Relaxed structures: Cmcm ZrSi2(010) on Fm-3m Au(100)

8 cells of ZrSi2(010) on 13 of Au(100), with [10-1] along [015]; the film is strained by +1.2% and +0.7% in the plane and −0.5% along its normal. The learned potential PET-MAD placed the film on the substrate, for up to three pairs of terminations. DFT then relaxed up to 6 Å on each side of the interface, with the rest of the substrate held and the rest of the film rigid, and the same atoms of each slab alone.

The interface (78 Au, 64 Si and 32 Zr atoms), relaxed in r2SCAN+rVV10:
174
Lattice="-8.722 -5.8147 0 5.8147 -8.722 0 0 0 38.4" pbc="T T F"
Au -1.451 -13.089 6.678
Au -4.358 -10.182 6.678
Au -1.451 -10.182 6.678
Au 1.456 -10.182 6.678
Au -7.266 -7.274 6.678
Au -4.358 -7.274 6.678
Au -1.451 -7.274 6.678
Au 1.456 -7.274 6.678
Au 4.364 -7.274 6.678
Au -4.358 -4.367 6.678
Au -1.451 -4.367 6.678
Au 1.456 -4.367 6.678
Au -1.451 -1.46 6.678
Au -2.906 -11.637 8.715
Au 0.001 -11.637 8.715
Au -5.814 -8.729 8.715
Au -2.906 -8.729 8.715
Au 0.001 -8.729 8.715
Au 2.908 -8.729 8.715
Au -5.814 -5.822 8.715
Au -2.906 -5.822 8.715
Au 0.001 -5.822 8.715
Au 2.908 -5.822 8.715
Au -2.906 -2.915 8.715
Au 0.001 -2.915 8.715
Au 0.001 -0.007 8.715
Au -1.447 -13.08 10.783
Au -4.354 -10.173 10.783
Au -1.447 -10.173 10.783
Au 1.46 -10.173 10.783
Au -7.262 -7.265 10.783
Au -4.354 -7.265 10.783
Au -1.447 -7.265 10.783
Au 1.46 -7.265 10.783
Au 4.368 -7.265 10.783
Au -4.354 -4.358 10.783
Au -1.447 -4.358 10.783
Au 1.46 -4.358 10.783
Au -1.447 -1.451 10.783
Au 0.019 -11.698 12.831
Au -2.848 -11.553 12.799
Au -0.077 -8.784 12.803
Au 2.938 -8.738 12.776
Au -8.604 -5.781 12.825
Au -0.095 -5.786 12.811
Au 2.887 -5.717 12.794
Au -2.857 -3.008 12.825
Au 0.04 -2.897 12.793
Au -2.969 -8.693 12.863
Au -5.814 -8.618 12.885
Au -2.95 -5.862 12.921
Au -5.743 -5.812 12.933
Au 1.346 -7.265 14.602
Au 4.449 -7.138 14.644
Au 1.5 -10.327 14.718
Au -1.312 -1.48 14.728
Au -1.49 -10.22 14.94
Au -4.43 -10.001 14.916
Au 1.369 -4.248 14.851
Au -1.33 -13.021 15.002
Au -1.606 -7.365 14.95
Au -7.159 -7.16 15.039
Au -1.469 -4.436 14.995
Au -4.27 -4.475 15.096
Au -4.404 -7.246 15.441
Au 2.971 -8.623 16.451
Au 2.736 -5.89 16.646
Au 0.207 -8.853 16.756
Au -3.021 -14.354 16.886
Au -3.135 -11.582 16.913
Au 0.017 -6.042 16.878
Au 0.001 -2.808 16.959
Au -2.715 -2.675 16.974
Au 0.232 -11.571 17.055
Au -5.976 -8.912 17.308
Au -2.803 -8.851 17.257
Au -2.741 -5.808 17.359
Au -5.931 -5.673 17.4
Zr 2.78 -8.98 19.117
Zr -1.551 -11.912 19.186
Zr -5.072 -11.138 19.16
Zr -0.794 -8.097 19.181
Zr -4.41 -7.463 19.217
Zr -0.066 -4.564 19.201
Zr -3.827 -3.863 19.212
Zr 0.669 -1.051 19.204
Si 0.578 -10.363 19.81
Si -2.925 -9.665 19.807
Si -6.568 -8.991 19.846
Si 4.998 -7.565 19.788
Si 1.434 -6.74 19.825
Si -1.591 -2.421 19.763
Si -2.255 -5.982 19.878
Si -5.943 -5.336 19.929
Si 0.256 -12.198 21.422
Si -3.337 -11.509 21.384
Si 4.627 -9.333 21.378
Si 1.01 -8.571 21.398
Si -2.611 -7.856 21.391
Si -6.25 -7.159 21.425
Si 1.769 -4.957 21.42
Si -1.912 -4.196 21.408
Zr -1.911 -13.686 22.228
Zr 2.451 -10.76 22.218
Zr -1.17 -10.031 22.228
Zr -4.788 -9.314 22.219
Zr 3.2 -7.138 22.221
Zr -0.432 -6.394 22.224
Zr -4.077 -5.677 22.219
Zr 0.28 -2.776 22.22
Si -1.534 -11.854 24.349
Si -5.168 -11.128 24.349
Si 2.827 -8.947 24.349
Si -0.807 -8.22 24.349
Si -4.441 -7.493 24.349
Si -8.075 -6.767 24.349
Si -0.08 -4.586 24.349
Si -3.714 -3.859 24.349
Si -3.712 -13.312 24.352
Si 0.649 -10.404 24.352
Si -2.985 -9.678 24.352
Si -6.619 -8.951 24.352
Si 1.376 -6.77 24.352
Si -2.258 -6.043 24.352
Si -5.892 -5.316 24.352
Si -1.531 -2.409 24.352
Zr 0.281 -12.221 26.482
Zr -3.353 -11.494 26.482
Zr 4.643 -9.313 26.482
Zr 1.008 -8.586 26.482
Zr -2.626 -7.86 26.482
Zr -6.26 -7.133 26.482
Zr 1.735 -4.952 26.482
Zr -1.899 -4.226 26.482
Si -1.899 -13.675 27.269
Si 2.462 -10.768 27.269
Si -1.172 -10.041 27.269
Si -4.806 -9.314 27.269
Si 3.189 -7.133 27.269
Si -0.445 -6.407 27.269
Si -4.079 -5.68 27.269
Si 0.282 -2.772 27.269
Si -1.536 -11.857 28.821
Si -5.17 -11.13 28.821
Si 2.825 -8.95 28.821
Si -0.809 -8.223 28.821
Si -4.443 -7.496 28.821
Si -8.078 -6.769 28.821
Si -0.082 -4.588 28.821
Si -3.717 -3.862 28.821
Zr -3.716 -13.311 29.552
Zr 0.645 -10.404 29.552
Zr -2.989 -9.677 29.552
Zr -6.623 -8.95 29.552
Zr 1.372 -6.769 29.552
Zr -2.263 -6.043 29.552
Zr -5.897 -5.316 29.552
Zr -1.536 -2.409 29.552
Si -1.903 -13.676 31.712
Si 0.29 -12.218 31.714
Si -3.344 -11.492 31.714
Si 2.458 -10.769 31.712
Si -1.176 -10.042 31.712
Si -4.81 -9.315 31.712
Si 4.652 -9.311 31.714
Si 1.017 -8.584 31.714
Si -2.617 -7.857 31.714
Si -6.251 -7.131 31.714
Si 3.185 -7.135 31.712
Si -0.449 -6.408 31.712
Si -4.084 -5.681 31.712
Si 1.744 -4.95 31.714
Si -1.89 -4.223 31.714
Si 0.277 -2.774 31.712

The strained slab of Cmcm ZrSi2(010) alone (64 Si and 32 Zr atoms), relaxed in r2SCAN+rVV10:
96
Lattice="-8.722 -5.8147 0 5.8147 -8.722 0 0 0 25.6" pbc="T T F"
Si -2.982 -9.663 5.918
Si 1.379 -6.755 5.906
Si -5.889 -5.302 5.91
Si -1.528 -2.394 5.918
Zr -1.528 -11.845 6.522
Zr -5.163 -11.118 6.521
Zr 2.832 -8.935 6.521
Zr -0.8 -8.209 6.521
Zr -4.436 -7.482 6.522
Zr -8.069 -6.755 6.522
Zr -0.074 -4.576 6.521
Zr -3.709 -3.849 6.522
Si -3.709 -13.298 7.232
Si 0.652 -10.39 7.233
Si -6.616 -8.937 7.233
Si -2.255 -6.029 7.232
Si 0.261 -12.348 8.544
Si -3.317 -11.341 8.545
Si 4.622 -9.441 8.544
Si 1.044 -8.434 8.545
Si -2.647 -7.987 8.544
Si -6.225 -6.98 8.545
Si 1.714 -5.08 8.544
Si -1.864 -4.073 8.545
Zr -1.967 -13.646 9.503
Zr 2.394 -10.739 9.503
Zr -1.09 -10.042 9.503
Zr -4.874 -9.285 9.503
Zr 3.271 -7.135 9.504
Zr -0.513 -6.378 9.503
Zr -3.997 -5.681 9.504
Zr 0.364 -2.774 9.503
Si -3.707 -13.3 11.631
Si -1.53 -11.843 11.628
Si -5.164 -11.116 11.628
Si 0.654 -10.393 11.631
Si -2.981 -9.666 11.631
Si -6.615 -8.939 11.631
Si 2.831 -8.935 11.628
Si -0.803 -8.209 11.628
Si -4.437 -7.482 11.628
Si -8.071 -6.755 11.628
Si 1.38 -6.758 11.631
Si -2.254 -6.032 11.631
Si -5.888 -5.305 11.631
Si -0.076 -4.574 11.628
Si -3.71 -3.847 11.628
Si -1.527 -2.397 11.631
Zr 0.286 -12.209 13.761
Zr -3.349 -11.482 13.761
Zr 4.647 -9.302 13.761
Zr 1.013 -8.575 13.761
Zr -2.622 -7.848 13.761
Zr -6.256 -7.121 13.761
Zr 1.739 -4.941 13.761
Zr -1.895 -4.214 13.761
Si -1.894 -13.663 14.549
Si 2.467 -10.756 14.549
Si -1.168 -10.029 14.549
Si -4.802 -9.302 14.549
Si 3.193 -7.122 14.549
Si -0.441 -6.395 14.549
Si -4.075 -5.668 14.549
Si 0.286 -2.76 14.549
Si -1.532 -11.845 16.1
Si -5.166 -11.118 16.1
Si 2.829 -8.938 16.1
Si -0.805 -8.211 16.1
Si -4.439 -7.484 16.1
Si -8.073 -6.757 16.1
Si -0.078 -4.577 16.1
Si -3.712 -3.85 16.1
Zr -3.712 -13.299 16.831
Zr 0.649 -10.392 16.831
Zr -2.985 -9.665 16.831
Zr -6.619 -8.938 16.831
Zr 1.376 -6.758 16.831
Zr -2.258 -6.031 16.831
Zr -5.893 -5.304 16.831
Zr -1.531 -2.397 16.831
Si -1.899 -13.664 18.991
Si 0.295 -12.207 18.993
Si -3.339 -11.48 18.993
Si 2.462 -10.757 18.991
Si -1.172 -10.03 18.991
Si -4.806 -9.303 18.991
Si 4.656 -9.299 18.993
Si 1.022 -8.572 18.993
Si -2.613 -7.846 18.993
Si -6.247 -7.119 18.993
Si 3.189 -7.123 18.991
Si -0.445 -6.396 18.991
Si -4.079 -5.669 18.991
Si 1.748 -4.938 18.993
Si -1.886 -4.211 18.993
Si 0.282 -2.762 18.991

The interface (78 Au, 64 Si and 32 Zr atoms), relaxed in r2SCAN+rVV10:
174
Lattice="-8.722 -5.8147 0 5.8147 -8.722 0 0 0 38.4" pbc="T T F"
Au -1.451 -13.089 6.577
Au -4.358 -10.182 6.577
Au -1.451 -10.182 6.577
Au 1.456 -10.182 6.577
Au -7.266 -7.274 6.577
Au -4.358 -7.274 6.577
Au -1.451 -7.274 6.577
Au 1.456 -7.274 6.577
Au 4.364 -7.274 6.577
Au -4.358 -4.367 6.577
Au -1.451 -4.367 6.577
Au 1.456 -4.367 6.577
Au -1.451 -1.46 6.577
Au -2.906 -11.637 8.614
Au 0.001 -11.637 8.614
Au -5.814 -8.729 8.614
Au -2.906 -8.729 8.614
Au 0.001 -8.729 8.614
Au 2.908 -8.729 8.614
Au -5.814 -5.822 8.614
Au -2.906 -5.822 8.614
Au 0.001 -5.822 8.614
Au 2.908 -5.822 8.614
Au -2.906 -2.915 8.614
Au 0.001 -2.915 8.614
Au 0.001 -0.007 8.614
Au -1.447 -13.08 10.682
Au -4.354 -10.173 10.682
Au -1.447 -10.173 10.682
Au 1.46 -10.173 10.682
Au -7.262 -7.265 10.682
Au -4.354 -7.265 10.682
Au -1.447 -7.265 10.682
Au 1.46 -7.265 10.682
Au 4.368 -7.265 10.682
Au -4.354 -4.358 10.682
Au -1.447 -4.358 10.682
Au 1.46 -4.358 10.682
Au -1.447 -1.451 10.682
Au -0.017 -11.675 12.724
Au -2.901 -11.623 12.737
Au -5.805 -8.718 12.737
Au -2.901 -8.72 12.737
Au 2.865 -8.691 12.723
Au -2.849 -5.837 12.723
Au 2.916 -5.807 12.738
Au -2.9 -2.903 12.709
Au 0.034 -2.852 12.723
Au -0.005 -8.688 12.752
Au -8.685 -5.797 12.752
Au -5.835 -5.823 12.753
Au 0.021 -5.838 12.753
Au -1.425 -10.164 14.717
Au 1.394 -10.204 14.714
Au 4.373 -7.283 14.717
Au -4.357 -7.245 14.717
Au -4.317 -4.427 14.714
Au 1.443 -4.359 14.718
Au -1.377 -4.321 14.713
Au -1.479 -1.38 14.713
Au -4.352 -10.17 14.829
Au -1.508 -13.114 14.947
Au -1.407 -7.324 14.952
Au -7.199 -7.224 14.951
Au 1.423 -7.201 14.951
Au 0.196 -11.912 16.813
Au 2.633 -8.903 16.816
Au -2.608 -5.617 16.819
Au -2.901 -2.9 16.849
Au -0.181 -2.615 16.815
Au -2.579 -11.198 16.983
Au -6.121 -9.137 16.982
Au -3.319 -8.395 16.983
Au 3.342 -6.125 16.982
Au -0.303 -8.946 17.079
Au 5.598 -8.399 17.077
Au -5.572 -6.125 17.077
Au 0.329 -5.578 17.08
Si -4.349 -10.168 18.549
Si -0.747 -10.965 18.846
Si 3.58 -7.952 18.846
Si 0.014 -7.262 18.838
Si -3.552 -6.571 18.85
Si -7.254 -5.807 18.836
Si 0.776 -3.556 18.846
Si -2.893 -2.9 19.258
Zr 1.432 -9.449 19.646
Zr -1.404 -5.073 19.647
Zr -5.066 -4.39 19.646
Zr -0.72 -1.409 19.648
Zr -2.935 -12.37 19.67
Zr -2.144 -8.759 19.668
Zr -5.758 -7.966 19.671
Zr 2.172 -5.763 19.668
Si -1.081 -12.713 21.77
Si 1.099 -11.254 21.785
Si -2.53 -10.535 21.782
Si 3.291 -9.8 21.779
Si -0.347 -9.075 21.776
Si -3.981 -8.351 21.775
Si 5.469 -8.353 21.782
Si 1.832 -7.619 21.775
Si -1.803 -6.903 21.775
Si -5.441 -6.168 21.782
Si 4.01 -6.17 21.775
Si 0.375 -5.447 21.777
Si -3.262 -4.721 21.779
Si 2.559 -3.987 21.782
Si -1.07 -3.268 21.785
Si 1.11 -1.808 21.77
Zr -0.713 -10.895 23.941
Zr -4.347 -10.168 23.941
Zr 3.648 -7.988 23.941
Zr 0.014 -7.261 23.941
Zr -3.62 -6.534 23.941
Zr -7.254 -5.807 23.941
Zr 0.741 -3.627 23.941
Zr -2.893 -2.9 23.941
Si -2.893 -12.349 24.729
Si 1.468 -9.442 24.729
Si -2.166 -8.715 24.729
Si -5.8 -7.988 24.729
Si 2.195 -5.808 24.729
Si -1.439 -5.081 24.729
Si -5.073 -4.354 24.729
Si -0.712 -1.447 24.729
Si 1.108 -11.258 26.262
Si -2.527 -10.531 26.262
Si 5.469 -8.35 26.262
Si 1.835 -7.623 26.262
Si -1.8 -6.896 26.262
Si -5.434 -6.17 26.262
Si 2.561 -3.989 26.262
Si -1.073 -3.262 26.262
Zr -1.073 -12.709 27.051
Zr 3.288 -9.802 27.051
Zr -0.346 -9.075 27.051
Zr -3.981 -8.348 27.051
Zr 4.015 -6.168 27.051
Zr 0.38 -5.441 27.051
Zr -3.254 -4.714 27.051
Zr 1.107 -1.806 27.051
Si -2.889 -12.347 29.199
Si -0.71 -10.892 29.196
Si -4.344 -10.165 29.196
Si 1.472 -9.44 29.199
Si -2.162 -8.713 29.199
Si -5.796 -7.986 29.199
Si 3.651 -7.985 29.196
Si 0.017 -7.258 29.196
Si -3.617 -6.531 29.196
Si -7.251 -5.804 29.196
Si 2.199 -5.805 29.199
Si -1.435 -5.079 29.199
Si -5.069 -4.352 29.199
Si 0.744 -3.624 29.196
Si -2.89 -2.897 29.196
Si -0.708 -1.444 29.199
Zr 1.105 -11.259 31.308
Zr -2.529 -10.532 31.308
Zr 5.466 -8.352 31.308
Zr 1.832 -7.625 31.308
Zr -1.802 -6.898 31.308
Zr -5.436 -6.171 31.308
Zr 2.559 -3.991 31.308
Zr -1.075 -3.264 31.308
Si -1.075 -12.714 31.855
Si 3.286 -9.806 31.855
Si -0.348 -9.08 31.855
Si -3.983 -8.353 31.855
Si 4.013 -6.172 31.855
Si 0.378 -5.445 31.855
Si -3.256 -4.719 31.855
Si 1.105 -1.811 31.855

The strained slab of Cmcm ZrSi2(010) alone (64 Si and 32 Zr atoms), relaxed in r2SCAN+rVV10:
96
Lattice="-8.722 -5.8147 0 5.8147 -8.722 0 0 0 25.92" pbc="T T F"
Si -0.706 -10.89 6.639
Si 0.748 -3.622 6.641
Si -4.34 -10.164 6.676
Si 3.656 -7.983 6.677
Si 0.021 -7.256 6.664
Si -3.613 -6.529 6.676
Si -7.247 -5.802 6.664
Si -2.886 -2.895 6.677
Zr -2.886 -12.341 7.192
Zr 1.475 -9.438 7.192
Zr -2.16 -8.711 7.192
Zr -5.793 -7.985 7.192
Zr 2.203 -5.8 7.192
Zr -1.433 -5.073 7.192
Zr -5.065 -4.346 7.192
Zr -0.707 -1.443 7.192
Si -1.069 -12.707 9.311
Si 1.113 -11.253 9.313
Si -2.523 -10.526 9.313
Si 3.292 -9.8 9.313
Si -0.342 -9.072 9.312
Si -3.976 -8.347 9.313
Si 5.474 -8.345 9.314
Si 1.839 -7.618 9.314
Si -1.795 -6.892 9.314
Si -5.43 -6.165 9.314
Si 4.019 -6.164 9.313
Si 0.385 -5.439 9.312
Si -3.249 -4.71 9.313
Si 2.567 -3.984 9.313
Si -1.069 -3.257 9.313
Si 1.112 -1.803 9.312
Zr -0.706 -10.89 11.457
Zr -4.34 -10.163 11.457
Zr 3.655 -7.982 11.457
Zr 0.021 -7.256 11.457
Zr -3.613 -6.529 11.457
Zr -7.247 -5.802 11.457
Zr 0.748 -3.621 11.457
Zr -2.886 -2.894 11.457
Si -2.886 -12.344 12.244
Si 1.475 -9.437 12.244
Si -2.159 -8.71 12.244
Si -5.793 -7.983 12.244
Si 2.202 -5.802 12.244
Si -1.432 -5.075 12.244
Si -5.066 -4.349 12.244
Si -0.705 -1.441 12.244
Si 1.115 -11.252 13.778
Si -2.519 -10.525 13.778
Si 5.476 -8.345 13.778
Si 1.842 -7.618 13.778
Si -1.793 -6.891 13.778
Si -5.427 -6.164 13.778
Si 2.568 -3.984 13.778
Si -1.066 -3.257 13.778
Zr -1.066 -12.704 14.567
Zr 3.295 -9.796 14.567
Zr -0.339 -9.069 14.567
Zr -3.973 -8.343 14.567
Zr 4.022 -6.162 14.567
Zr 0.388 -5.435 14.567
Zr -3.247 -4.708 14.567
Zr 1.114 -1.801 14.567
Si -2.881 -12.341 16.715
Si -0.703 -10.887 16.712
Si -4.337 -10.16 16.712
Si 1.48 -9.434 16.715
Si -2.155 -8.707 16.715
Si -5.789 -7.981 16.715
Si 3.658 -7.98 16.712
Si 0.024 -7.253 16.712
Si -3.61 -6.526 16.712
Si -7.244 -5.799 16.712
Si 2.206 -5.8 16.715
Si -1.428 -5.073 16.715
Si -5.062 -4.346 16.715
Si 0.751 -3.619 16.712
Si -2.883 -2.892 16.712
Si -0.701 -1.439 16.715
Zr 1.112 -11.254 18.823
Zr -2.522 -10.527 18.823
Zr 5.473 -8.346 18.823
Zr 1.839 -7.619 18.823
Zr -1.795 -6.893 18.823
Zr -5.429 -6.166 18.823
Zr 2.566 -3.985 18.823
Zr -1.068 -3.259 18.823
Si -1.068 -12.708 19.371
Si 3.293 -9.801 19.371
Si -0.341 -9.074 19.371
Si -3.976 -8.347 19.371
Si 4.02 -6.167 19.371
Si 0.385 -5.44 19.371
Si -3.249 -4.713 19.371
Si 1.112 -1.806 19.371

The interface (78 Au, 64 Si and 32 Zr atoms), relaxed in r2SCAN+rVV10:
174
Lattice="-8.722 -5.8147 0 5.8147 -8.722 0 0 0 38.4" pbc="T T F"
Au -1.451 -13.089 6.787
Au -4.358 -10.182 6.787
Au -1.451 -10.182 6.787
Au 1.456 -10.182 6.787
Au -7.266 -7.274 6.787
Au -4.358 -7.274 6.787
Au -1.451 -7.274 6.787
Au 1.456 -7.274 6.787
Au 4.364 -7.274 6.787
Au -4.358 -4.367 6.787
Au -1.451 -4.367 6.787
Au 1.456 -4.367 6.787
Au -1.451 -1.46 6.787
Au -2.906 -11.637 8.824
Au 0.001 -11.637 8.824
Au -5.814 -8.729 8.824
Au -2.906 -8.729 8.824
Au 0.001 -8.729 8.824
Au 2.908 -8.729 8.824
Au -5.814 -5.822 8.824
Au -2.906 -5.822 8.824
Au 0.001 -5.822 8.824
Au 2.908 -5.822 8.824
Au -2.906 -2.915 8.824
Au 0.001 -2.915 8.824
Au 0.001 -0.007 8.824
Au -1.447 -13.08 10.892
Au -4.354 -10.173 10.892
Au -1.447 -10.173 10.892
Au 1.46 -10.173 10.892
Au -7.262 -7.265 10.892
Au -4.354 -7.265 10.892
Au -1.447 -7.265 10.892
Au 1.46 -7.265 10.892
Au 4.368 -7.265 10.892
Au -4.354 -4.358 10.892
Au -1.447 -4.358 10.892
Au 1.46 -4.358 10.892
Au -1.447 -1.451 10.892
Au -2.904 -14.515 12.892
Au -2.902 -11.581 12.928
Au -5.781 -8.71 12.944
Au 2.875 -8.711 12.926
Au -5.778 -5.795 12.921
Au -2.905 -2.915 12.949
Au 0.003 -2.928 12.917
Au 0.002 -11.595 12.951
Au -2.872 -8.673 12.976
Au -0.035 -8.696 12.973
Au -2.862 -5.822 12.964
Au -0.009 -5.849 12.964
Au 2.898 -5.805 12.951
Au -1.513 -13.022 14.935
Au 4.325 -7.301 14.931
Au -7.238 -7.194 14.899
Au 1.421 -4.343 14.95
Au -1.402 -1.459 14.907
Au -4.306 -10.142 14.966
Au 1.441 -10.108 14.98
Au -4.256 -7.22 15.038
Au -1.418 -4.456 15.035
Au -4.355 -4.37 14.956
Au -1.456 -10.077 15.083
Au 1.352 -7.27 15.055
Au -1.439 -7.274 15.354
Au -5.864 -8.666 16.925
Au 2.925 -5.787 16.916
Au -2.863 -2.838 16.902
Au 0.014 -11.671 16.981
Au -5.845 -5.771 17.033
Au 0.026 -2.848 17.046
Au -2.919 -14.514 17.09
Au -2.95 -11.621 17.061
Au 2.924 -8.714 17.07
Au -2.933 -5.605 17.318
Au 0.014 -8.894 17.43
Au -3.112 -8.69 17.371
Au 0.164 -5.725 17.377
Si -4.807 -4.615 19.147
Si -3.954 -10.454 19.181
Si 1.853 -9.588 19.231
Si -6.962 -6.044 19.244
Si 1.004 -3.79 19.204
Si -0.391 -1.643 19.233
Si -2.539 -12.586 19.284
Si -0.375 -11.171 19.306
Si -5.571 -8.213 19.277
Si 3.986 -8.181 19.259
Si 0.336 -7.363 19.334
Si -3.312 -6.9 19.333
Si 2.587 -6.013 19.283
Si -1.267 -5.305 19.322
Si -2.584 -3.046 19.279
Si -1.728 -8.947 19.357
Zr 1.428 -11.474 21.348
Zr -5.846 -10.022 21.339
Zr -2.94 -14.381 21.398
Zr -2.188 -10.751 21.39
Zr 2.15 -7.816 21.387
Zr -1.488 -7.117 21.413
Zr -5.12 -6.403 21.372
Zr -0.779 -3.479 21.373
Si -0.747 -12.936 22.174
Si -4.385 -12.197 22.18
Si 3.598 -10.013 22.173
Si -0.011 -9.296 22.179
Si -3.67 -8.577 22.178
Si -7.306 -7.843 22.174
Si 0.693 -5.645 22.177
Si -2.955 -4.931 22.178
Si -0.394 -11.111 23.72
Si -4.028 -10.384 23.72
Si 3.967 -8.204 23.72
Si 0.333 -7.477 23.72
Si -3.301 -6.75 23.72
Si -6.935 -6.023 23.72
Si 1.06 -3.843 23.72
Si -2.574 -3.116 23.72
Zr -2.575 -12.562 24.509
Zr 1.786 -9.655 24.509
Zr -1.848 -8.928 24.509
Zr -5.482 -8.201 24.509
Zr 2.513 -6.021 24.509
Zr -1.121 -5.294 24.509
Zr -4.755 -4.567 24.509
Zr -0.394 -1.66 24.509
Si -2.939 -14.38 26.637
Si -0.756 -12.93 26.64
Si -4.39 -12.203 26.64
Si 1.422 -11.473 26.637
Si -2.212 -10.746 26.637
Si -5.847 -10.019 26.637
Si 3.605 -10.023 26.64
Si -0.029 -9.296 26.64
Si -3.663 -8.569 26.64
Si -7.298 -7.842 26.64
Si 2.148 -7.838 26.637
Si -1.486 -7.112 26.637
Si -5.12 -6.385 26.637
Si 0.698 -5.662 26.64
Si -2.937 -4.935 26.64
Si -0.759 -3.477 26.637
Zr -0.397 -11.112 28.744
Zr -4.031 -10.385 28.744
Zr 3.964 -8.204 28.744
Zr 0.33 -7.478 28.744
Zr -3.304 -6.751 28.744
Zr -6.938 -6.024 28.744
Zr 1.057 -3.843 28.744
Zr -2.577 -3.117 28.744
Si -2.578 -12.566 29.638
Si 1.783 -9.659 29.638
Si -1.851 -8.932 29.638
Si -5.486 -8.205 29.638
Si 2.51 -6.024 29.638
Si -1.124 -5.297 29.638
Si -4.759 -4.571 29.638
Si -0.398 -1.663 29.638
Si -2.943 -14.381 31.324
Si 1.418 -11.473 31.324
Si -2.217 -10.747 31.324
Si -5.851 -10.02 31.324
Si 2.144 -7.839 31.324
Si -1.49 -7.112 31.324
Si -5.124 -6.386 31.324
Si -0.763 -3.478 31.324
Zr -0.765 -12.927 31.651
Zr -4.399 -12.2 31.651
Zr 3.596 -10.019 31.651
Zr -0.038 -9.292 31.651
Zr -3.673 -8.566 31.651
Zr -7.307 -7.839 31.651
Zr 0.688 -5.658 31.651
Zr -2.946 -4.931 31.651

The strained slab of Cmcm ZrSi2(010) alone (64 Si and 32 Zr atoms), relaxed in r2SCAN+rVV10:
96
Lattice="-8.722 -5.8147 0 5.8147 -8.722 0 0 0 25.6" pbc="T T F"
Si -2.575 -12.542 6.607
Si -0.395 -11.091 6.576
Si -4.029 -10.364 6.576
Si 1.786 -9.634 6.607
Si -1.848 -8.908 6.607
Si -5.482 -8.181 6.607
Si 3.966 -8.183 6.576
Si 0.332 -7.457 6.576
Si -3.303 -6.73 6.576
Si -6.937 -6.003 6.576
Si 2.513 -6 6.607
Si -1.121 -5.273 6.607
Si -4.755 -4.546 6.607
Si 1.058 -3.822 6.576
Si -2.576 -3.096 6.576
Si -0.394 -1.639 6.607
Zr -2.939 -14.36 8.794
Zr 1.422 -11.453 8.794
Zr -2.212 -10.726 8.794
Zr -5.846 -9.999 8.794
Zr 2.149 -7.819 8.794
Zr -1.485 -7.092 8.794
Zr -5.119 -6.365 8.794
Zr -0.758 -3.458 8.794
Si -0.758 -12.907 9.453
Si -4.393 -12.18 9.453
Si 3.603 -9.999 9.453
Si -0.031 -9.272 9.453
Si -3.666 -8.546 9.453
Si -7.3 -7.819 9.453
Si 0.695 -5.638 9.453
Si -2.939 -4.911 9.453
Si -0.394 -11.09 11.057
Si -4.029 -10.363 11.057
Si 3.967 -8.182 11.057
Si 0.332 -7.455 11.057
Si -3.302 -6.729 11.057
Si -6.936 -6.002 11.057
Si 1.059 -3.821 11.057
Si -2.575 -3.094 11.057
Zr -2.575 -12.541 11.846
Zr 1.786 -9.634 11.846
Zr -1.849 -8.907 11.846
Zr -5.483 -8.18 11.846
Zr 2.513 -6 11.846
Zr -1.122 -5.273 11.846
Zr -4.756 -4.546 11.846
Zr -0.395 -1.639 11.846
Si -2.94 -14.359 13.974
Si -0.757 -12.909 13.977
Si -4.391 -12.182 13.977
Si 1.421 -11.451 13.974
Si -2.213 -10.725 13.974
Si -5.847 -9.998 13.974
Si 3.604 -10.001 13.977
Si -0.03 -9.274 13.977
Si -3.664 -8.547 13.977
Si -7.298 -7.821 13.977
Si 2.148 -7.817 13.974
Si -1.486 -7.09 13.974
Si -5.12 -6.363 13.974
Si 0.697 -5.64 13.977
Si -2.937 -4.913 13.977
Si -0.759 -3.456 13.974
Zr -0.397 -11.091 16.081
Zr -4.031 -10.364 16.081
Zr 3.964 -8.183 16.081
Zr 0.33 -7.456 16.081
Zr -3.305 -6.73 16.081
Zr -6.939 -6.003 16.081
Zr 1.056 -3.822 16.081
Zr -2.578 -3.095 16.081
Si -2.579 -12.544 16.975
Si 1.782 -9.637 16.975
Si -1.852 -8.91 16.975
Si -5.486 -8.184 16.975
Si 2.509 -6.003 16.975
Si -1.125 -5.276 16.975
Si -4.759 -4.549 16.975
Si -0.398 -1.642 16.975
Si -2.944 -14.36 18.662
Si 1.417 -11.452 18.662
Si -2.217 -10.725 18.662
Si -5.851 -9.999 18.662
Si 2.144 -7.818 18.662
Si -1.49 -7.091 18.662
Si -5.125 -6.364 18.662
Si -0.764 -3.457 18.662
Zr -0.766 -12.905 18.988
Zr -4.4 -12.178 18.988
Zr 3.595 -9.998 18.988
Zr -0.039 -9.271 18.988
Zr -3.673 -8.544 18.988
Zr -7.307 -7.817 18.988
Zr 0.688 -5.637 18.988
Zr -2.946 -4.91 18.988
